Relaxed structures from a DFT study of O2 adsorbed on bare θ-TaN(0001), ending in Ta

They can include metastable forms and reference structures, such as a clean host or a free molecule. Learned potentials proposed many of the starting structures, and made any amorphous part.

A slab (N36O2Ta48, net moment 2.4 μB), relaxed in r2SCAN+rVV10 with the first 36 atoms held:
86
Lattice="10.1499 0 0 -5.0749 8.79 0 0 0 26" pbc="T T F"
Ta 0 0 5
Ta 5.075 0 5
Ta 2.537 1.465 5
Ta 7.612 1.465 5
Ta 0 2.93 5
Ta 5.075 2.93 5
Ta -2.537 4.395 5
Ta 2.537 4.395 5
Ta 0 5.86 5
Ta 5.075 5.86 5
Ta -2.537 7.325 5
Ta 2.537 7.325 5
N 3.383 0 6.44
N 8.458 0 6.44
N 0.846 1.465 6.44
N 5.921 1.465 6.44
N -1.692 2.93 6.44
N 3.383 2.93 6.44
N 0.846 4.395 6.44
N 5.921 4.395 6.44
N -1.692 5.86 6.44
N 3.383 5.86 6.44
N -4.229 7.325 6.44
N 0.846 7.325 6.44
Ta 0 0 7.88
Ta 5.075 0 7.88
Ta 2.537 1.465 7.88
Ta 7.612 1.465 7.88
Ta 0 2.93 7.88
Ta 5.075 2.93 7.88
Ta -2.537 4.395 7.88
Ta 2.537 4.395 7.88
Ta 0 5.86 7.88
Ta 5.075 5.86 7.88
Ta -2.537 7.325 7.88
Ta 2.537 7.325 7.88
N 3.383 -0.001 9.323
N 0.845 1.465 9.323
N 5.918 1.463 9.323
N 3.383 2.93 9.323
N 8.455 2.928 9.322
N 0.845 4.394 9.321
N 5.922 4.394 9.323
N -1.692 5.859 9.324
N 3.385 5.861 9.322
N -4.227 7.326 9.322
N 0.845 7.324 9.324
N 3.382 8.788 9.323
Ta 0 0.001 10.768
Ta 5.071 -0.001 10.771
Ta 2.536 1.468 10.768
Ta 7.607 1.46 10.769
Ta -0.004 2.931 10.766
Ta 5.074 2.93 10.768
Ta 2.538 4.399 10.766
Ta 7.611 4.39 10.769
Ta 0.002 5.856 10.766
Ta 5.082 5.862 10.769
Ta -2.535 7.328 10.771
Ta 2.542 7.324 10.768
N 3.377 0.01 12.185
N 0.841 1.468 12.179
N 5.912 1.464 12.179
N 3.38 2.935 12.178
N 8.451 2.924 12.18
N 0.847 4.392 12.177
N 5.924 4.39 12.179
N -1.685 5.849 12.183
N 3.392 5.863 12.181
N -4.224 7.332 12.18
N 0.851 7.312 12.182
N 3.384 8.782 12.179
Ta 10.13 0.004 13.647
Ta 2.535 1.466 13.647
Ta 7.622 1.487 13.635
Ta 0.007 2.9 13.629
Ta 5.08 2.947 13.645
Ta 2.554 4.372 13.629
Ta 5.043 5.863 13.636
Ta 5.088 0.022 13.661
Ta -2.521 4.411 13.665
Ta 0.009 5.847 13.66
Ta -2.566 7.326 13.661
Ta 2.515 7.316 13.663
O -1.733 5.907 14.825
O 0.811 7.372 14.823

A slab (N36O2Ta48, net moment 4.9 μB), relaxed in r2SCAN+rVV10 with the first 36 atoms held:
86
Lattice="10.1499 0 0 -5.0749 8.79 0 0 0 26" pbc="T T F"
Ta 0 0 5
Ta 5.075 0 5
Ta 2.537 1.465 5
Ta 7.612 1.465 5
Ta 0 2.93 5
Ta 5.075 2.93 5
Ta -2.537 4.395 5
Ta 2.537 4.395 5
Ta 0 5.86 5
Ta 5.075 5.86 5
Ta -2.537 7.325 5
Ta 2.537 7.325 5
N 3.383 0 6.44
N 8.458 0 6.44
N 0.846 1.465 6.44
N 5.921 1.465 6.44
N -1.692 2.93 6.44
N 3.383 2.93 6.44
N 0.846 4.395 6.44
N 5.921 4.395 6.44
N -1.692 5.86 6.44
N 3.383 5.86 6.44
N -4.229 7.325 6.44
N 0.846 7.325 6.44
Ta 0 0 7.88
Ta 5.075 0 7.88
Ta 2.537 1.465 7.88
Ta 7.612 1.465 7.88
Ta 0 2.93 7.88
Ta 5.075 2.93 7.88
Ta -2.537 4.395 7.88
Ta 2.537 4.395 7.88
Ta 0 5.86 7.88
Ta 5.075 5.86 7.88
Ta -2.537 7.325 7.88
Ta 2.537 7.325 7.88
N 8.459 0 9.323
N 0.843 1.466 9.321
N 5.92 1.464 9.324
N 3.382 2.929 9.323
N 8.455 2.931 9.322
N 0.845 4.396 9.323
N 5.92 4.394 9.323
N -1.692 5.86 9.324
N 3.386 5.858 9.322
N -4.229 7.324 9.324
N 0.848 7.323 9.322
N -1.692 8.789 9.32
Ta -0.001 0.004 10.768
Ta 2.534 1.463 10.765
Ta 7.612 1.465 10.769
Ta -0.005 2.935 10.769
Ta 5.073 2.927 10.769
Ta 2.538 4.394 10.769
Ta 7.608 4.395 10.772
Ta 0.004 5.861 10.768
Ta 5.077 5.856 10.772
Ta -2.535 7.329 10.766
Ta 2.544 7.323 10.769
Ta 0 8.786 10.765
N 3.384 0.002 12.177
N 8.462 0.004 12.179
N 0.838 1.47 12.18
N 5.918 1.459 12.179
N 3.379 2.925 12.179
N 8.452 2.93 12.18
N 0.847 4.4 12.179
N 5.915 4.385 12.185
N -1.686 5.87 12.182
N 3.386 5.854 12.18
N -4.223 7.335 12.182
N 0.854 7.321 12.18
Ta 5.089 0.019 13.629
Ta 7.617 1.446 13.647
Ta 2.546 1.487 13.629
Ta 0.015 2.902 13.634
Ta 5.073 2.927 13.649
Ta 2.519 4.389 13.647
Ta 2.505 7.324 13.634
Ta -2.522 4.37 13.661
Ta -0.02 5.864 13.663
Ta 5.046 5.861 13.661
Ta -2.532 7.335 13.66
Ta -5.062 8.775 13.663
O -1.718 5.806 14.822
O 5.887 7.275 14.822

A slab (N36O2Ta48, net moment 5.5 μB), relaxed in r2SCAN+rVV10 with the first 36 atoms held:
86
Lattice="10.1499 0 0 -5.0749 8.79 0 0 0 26" pbc="T T F"
Ta 0 0 5
Ta 5.075 0 5
Ta 2.537 1.465 5
Ta 7.612 1.465 5
Ta 0 2.93 5
Ta 5.075 2.93 5
Ta -2.537 4.395 5
Ta 2.537 4.395 5
Ta 0 5.86 5
Ta 5.075 5.86 5
Ta -2.537 7.325 5
Ta 2.537 7.325 5
N 3.383 0 6.44
N 8.458 0 6.44
N 0.846 1.465 6.44
N 5.921 1.465 6.44
N -1.692 2.93 6.44
N 3.383 2.93 6.44
N 0.846 4.395 6.44
N 5.921 4.395 6.44
N -1.692 5.86 6.44
N 3.383 5.86 6.44
N -4.229 7.325 6.44
N 0.846 7.325 6.44
Ta 0 0 7.88
Ta 5.075 0 7.88
Ta 2.537 1.465 7.88
Ta 7.612 1.465 7.88
Ta 0 2.93 7.88
Ta 5.075 2.93 7.88
Ta -2.537 4.395 7.88
Ta 2.537 4.395 7.88
Ta 0 5.86 7.88
Ta 5.075 5.86 7.88
Ta -2.537 7.325 7.88
Ta 2.537 7.325 7.88
N 8.458 0 9.323
N 0.846 1.467 9.322
N 5.92 1.461 9.323
N 3.382 2.928 9.323
N 8.457 2.93 9.323
N 0.845 4.397 9.323
N 5.92 4.391 9.322
N -1.692 5.859 9.324
N 3.383 5.859 9.323
N -4.229 7.324 9.321
N 0.846 7.324 9.323
N -1.693 8.789 9.324
Ta 0.003 0.002 10.766
Ta 2.534 1.468 10.768
Ta 7.613 1.464 10.768
Ta -0.002 2.937 10.769
Ta 5.073 2.923 10.769
Ta 2.538 4.395 10.768
Ta 7.608 4.391 10.768
Ta 0.001 5.864 10.771
Ta 5.077 5.857 10.766
Ta -2.543 7.325 10.766
Ta 2.54 7.325 10.768
Ta 0.002 8.786 10.771
N 8.464 -0.001 12.178
N 0.843 1.474 12.181
N 5.924 1.457 12.18
N 3.375 2.927 12.179
N 8.451 2.93 12.179
N 0.849 4.402 12.18
N 5.919 4.385 12.18
N -1.705 5.86 12.182
N 3.388 5.857 12.179
N 0.857 7.325 12.185
N 5.917 7.325 12.177
N -1.706 8.788 12.182
Ta 10.122 0.002 13.629
Ta 7.624 1.477 13.645
Ta 0.018 2.904 13.636
Ta 5.089 2.949 13.635
Ta 2.55 4.38 13.647
Ta 5.046 5.851 13.63
Ta 2.539 7.324 13.647
Ta 5.087 0.022 13.661
Ta 2.54 1.442 13.663
Ta -2.532 4.417 13.665
Ta 0.015 5.836 13.661
Ta -2.554 7.326 13.66
O -1.63 5.848 14.825
O -1.635 8.785 14.822

A slab (N36O2Ta48), relaxed in rev-vdW-DF2 with the first 36 atoms held:
86
Lattice="10.1844 0 0 -5.0922 8.8199 0 0 0 26.0884" pbc="T T F"
Ta 0 0 5.017
Ta 5.092 0 5.017
Ta 2.546 1.47 5.017
Ta 7.638 1.47 5.017
Ta 0 2.94 5.017
Ta 5.092 2.94 5.017
Ta -2.546 4.41 5.017
Ta 2.546 4.41 5.017
Ta 0 5.88 5.017
Ta 5.092 5.88 5.017
Ta -2.546 7.35 5.017
Ta 2.546 7.35 5.017
N 3.394 0 6.462
N 8.487 0 6.462
N 0.849 1.47 6.462
N 5.941 1.47 6.462
N -1.698 2.94 6.462
N 3.395 2.94 6.462
N 0.849 4.41 6.462
N 5.941 4.41 6.462
N -1.698 5.88 6.462
N 3.394 5.88 6.462
N -4.243 7.35 6.462
N 0.849 7.35 6.462
Ta 0 0 7.907
Ta 5.092 0 7.907
Ta 2.546 1.47 7.907
Ta 7.638 1.47 7.907
Ta 0 2.94 7.907
Ta 5.092 2.94 7.907
Ta -2.546 4.41 7.907
Ta 2.546 4.41 7.907
Ta 0 5.88 7.907
Ta 5.092 5.88 7.907
Ta -2.546 7.35 7.907
Ta 2.546 7.35 7.907
N 3.394 -0.001 9.352
N 8.487 0 9.355
N 0.846 1.471 9.354
N 5.94 1.469 9.356
N 3.394 2.939 9.356
N 8.484 2.941 9.354
N 0.848 4.41 9.355
N 5.94 4.409 9.354
N -1.698 5.88 9.355
N 3.397 5.878 9.354
N -4.244 7.349 9.355
N 0.85 7.348 9.354
Ta -0.001 0.005 10.804
Ta 2.543 1.468 10.803
Ta 7.638 1.47 10.805
Ta -0.004 2.945 10.806
Ta 5.091 2.938 10.806
Ta 2.546 4.409 10.805
Ta 7.634 4.41 10.807
Ta 0.004 5.881 10.804
Ta 5.094 5.876 10.807
Ta 2.552 7.349 10.805
Ta -2.544 7.354 10.802
Ta 0 8.816 10.803
N 3.395 0.001 12.221
N 8.492 0.003 12.22
N 0.84 1.474 12.222
N 5.939 1.464 12.221
N 3.39 2.935 12.221
N 8.48 2.941 12.222
N 0.849 4.416 12.22
N 5.936 4.402 12.226
N -1.694 5.888 12.223
N 3.398 5.875 12.222
N 0.856 7.344 12.222
N -4.238 7.357 12.223
Ta 5.105 0.021 13.675
Ta 2.558 1.491 13.675
Ta 7.643 1.457 13.691
Ta 0.016 2.911 13.678
Ta 5.093 2.941 13.692
Ta -2.532 4.387 13.699
Ta 2.532 4.407 13.691
Ta -0.016 5.881 13.702
Ta 5.065 5.881 13.699
Ta 2.512 7.349 13.678
Ta -2.543 7.356 13.698
Ta -5.083 8.807 13.702
O -1.711 5.828 14.875
O 5.903 7.312 14.875

A slab (N36O2Ta48), relaxed in vdW-DF2 with the first 36 atoms held:
86
Lattice="10.427 0 0 -5.2135 9.03 0 0 0 26.7098" pbc="T T F"
Ta 0 0 5.136
Ta 5.214 0 5.136
Ta 2.606 1.505 5.136
Ta 7.82 1.505 5.136
Ta 0 3.01 5.136
Ta 5.214 3.01 5.136
Ta -2.606 4.515 5.136
Ta 2.606 4.515 5.136
Ta 0 6.02 5.136
Ta 5.213 6.02 5.136
Ta -2.606 7.525 5.136
Ta 2.606 7.525 5.136
N 3.475 0 6.616
N 8.689 0 6.616
N 0.869 1.505 6.616
N 6.083 1.505 6.616
N -1.738 3.01 6.616
N 3.475 3.01 6.616
N 0.869 4.515 6.616
N 6.083 4.515 6.616
N -1.738 6.02 6.616
N 3.475 6.02 6.616
N -4.345 7.525 6.616
N 0.869 7.525 6.616
Ta 0 0 8.095
Ta 5.214 0 8.095
Ta 2.606 1.505 8.095
Ta 7.82 1.505 8.095
Ta 0 3.01 8.095
Ta 5.214 3.01 8.095
Ta -2.606 4.515 8.095
Ta 2.606 4.515 8.095
Ta 0 6.02 8.095
Ta 5.213 6.02 8.095
Ta -2.606 7.525 8.095
Ta 2.606 7.525 8.095
N 8.69 0 9.577
N 0.866 1.506 9.576
N 6.081 1.504 9.578
N 3.475 3.009 9.578
N 8.686 3.011 9.577
N 0.868 4.516 9.577
N 6.082 4.514 9.577
N -1.738 6.02 9.577
N 3.478 6.018 9.577
N -4.344 7.524 9.577
N 0.871 7.523 9.576
N -1.739 9.029 9.574
Ta -0.001 0.005 11.062
Ta 2.602 1.503 11.061
Ta 7.819 1.505 11.064
Ta -0.006 3.017 11.064
Ta 5.211 3.006 11.064
Ta 2.607 4.514 11.064
Ta 7.815 4.516 11.067
Ta 0.005 6.022 11.062
Ta 5.217 6.016 11.067
Ta -2.604 7.53 11.06
Ta 2.615 7.523 11.064
Ta 0 9.025 11.061
N 8.695 0.006 12.503
N 0.856 1.51 12.505
N 6.079 1.496 12.504
N 3.47 3.003 12.504
N 8.678 3.012 12.505
N 0.872 4.523 12.503
N 6.075 4.503 12.513
N -1.731 6.034 12.508
N 3.483 6.012 12.505
N -4.336 7.538 12.508
N 0.88 7.517 12.505
N -1.739 9.028 12.504
Ta 5.229 0.027 14.005
Ta 2.622 1.532 14.005
Ta 7.826 1.485 14.024
Ta 0.021 2.971 14.009
Ta 5.214 3.011 14.025
Ta 2.586 4.51 14.024
Ta 7.837 4.477 14.037
Ta -0.016 6.022 14.037
Ta 5.172 6.016 14.037
Ta -2.6 7.537 14.034
Ta 2.562 7.524 14.009
Ta -5.204 9.018 14.036
O -1.761 5.957 15.217
O 6.04 7.474 15.217

A slab (N36O2Ta48), relaxed in RPBE with the first 36 atoms held:
86
Lattice="10.2676 0 0 -5.1338 8.892 0 0 0 26.3016" pbc="T T F"
Ta 0 0 5.058
Ta 5.134 0 5.058
Ta 2.566 1.482 5.058
Ta 7.7 1.482 5.058
Ta 0 2.964 5.058
Ta 5.134 2.964 5.058
Ta -2.566 4.446 5.058
Ta 2.566 4.446 5.058
Ta 0 5.928 5.058
Ta 5.134 5.928 5.058
Ta -2.566 7.41 5.058
Ta 2.566 7.41 5.058
N 3.422 0 6.515
N 8.556 0 6.515
N 0.856 1.482 6.515
N 5.99 1.482 6.515
N -1.712 2.964 6.515
N 3.422 2.964 6.515
N 0.856 4.446 6.515
N 5.99 4.446 6.515
N -1.712 5.928 6.515
N 3.422 5.928 6.515
N -4.278 7.41 6.515
N 0.856 7.41 6.515
Ta 0 0 7.971
Ta 5.134 0 7.971
Ta 2.566 1.482 7.971
Ta 7.7 1.482 7.971
Ta 0 2.964 7.971
Ta 5.134 2.964 7.971
Ta -2.566 4.446 7.971
Ta 2.566 4.446 7.971
Ta 0 5.928 7.971
Ta 5.134 5.928 7.971
Ta -2.566 7.41 7.971
Ta 2.566 7.41 7.971
N 8.557 -0.001 9.431
N 0.853 1.482 9.43
N 5.989 1.481 9.432
N 3.421 2.963 9.432
N 8.553 2.965 9.431
N 0.855 4.446 9.431
N 5.989 4.445 9.431
N -1.712 5.928 9.432
N 3.425 5.926 9.431
N -4.278 7.409 9.432
N 0.857 7.408 9.43
N -1.712 8.891 9.428
Ta -0.001 0.004 10.892
Ta 2.563 1.48 10.89
Ta 7.7 1.482 10.893
Ta -0.005 2.969 10.893
Ta 5.132 2.961 10.894
Ta 2.567 4.445 10.893
Ta 7.696 4.446 10.897
Ta 0.004 5.929 10.892
Ta 5.136 5.924 10.897
Ta -2.565 7.414 10.891
Ta 2.574 7.409 10.893
Ta 0 8.888 10.89
N 3.423 0.001 12.318
N 8.56 0.004 12.318
N 0.847 1.486 12.319
N 5.987 1.476 12.318
N 3.418 2.959 12.318
N 8.55 2.964 12.319
N 5.984 4.437 12.325
N 0.857 4.451 12.318
N -1.706 5.937 12.323
N 3.426 5.922 12.319
N -4.273 7.419 12.323
N 0.863 7.405 12.319
Ta 5.148 0.023 13.782
Ta 2.579 1.506 13.782
Ta 7.706 1.465 13.8
Ta 0.018 2.931 13.787
Ta 5.133 2.964 13.801
Ta -2.55 4.42 13.814
Ta 2.549 4.442 13.8
Ta -0.021 5.93 13.815
Ta 5.102 5.93 13.814
Ta -2.563 7.417 13.814
Ta 2.529 7.41 13.787
Ta -5.122 8.875 13.815
O -1.731 5.867 15.002
O 5.946 7.362 15.002
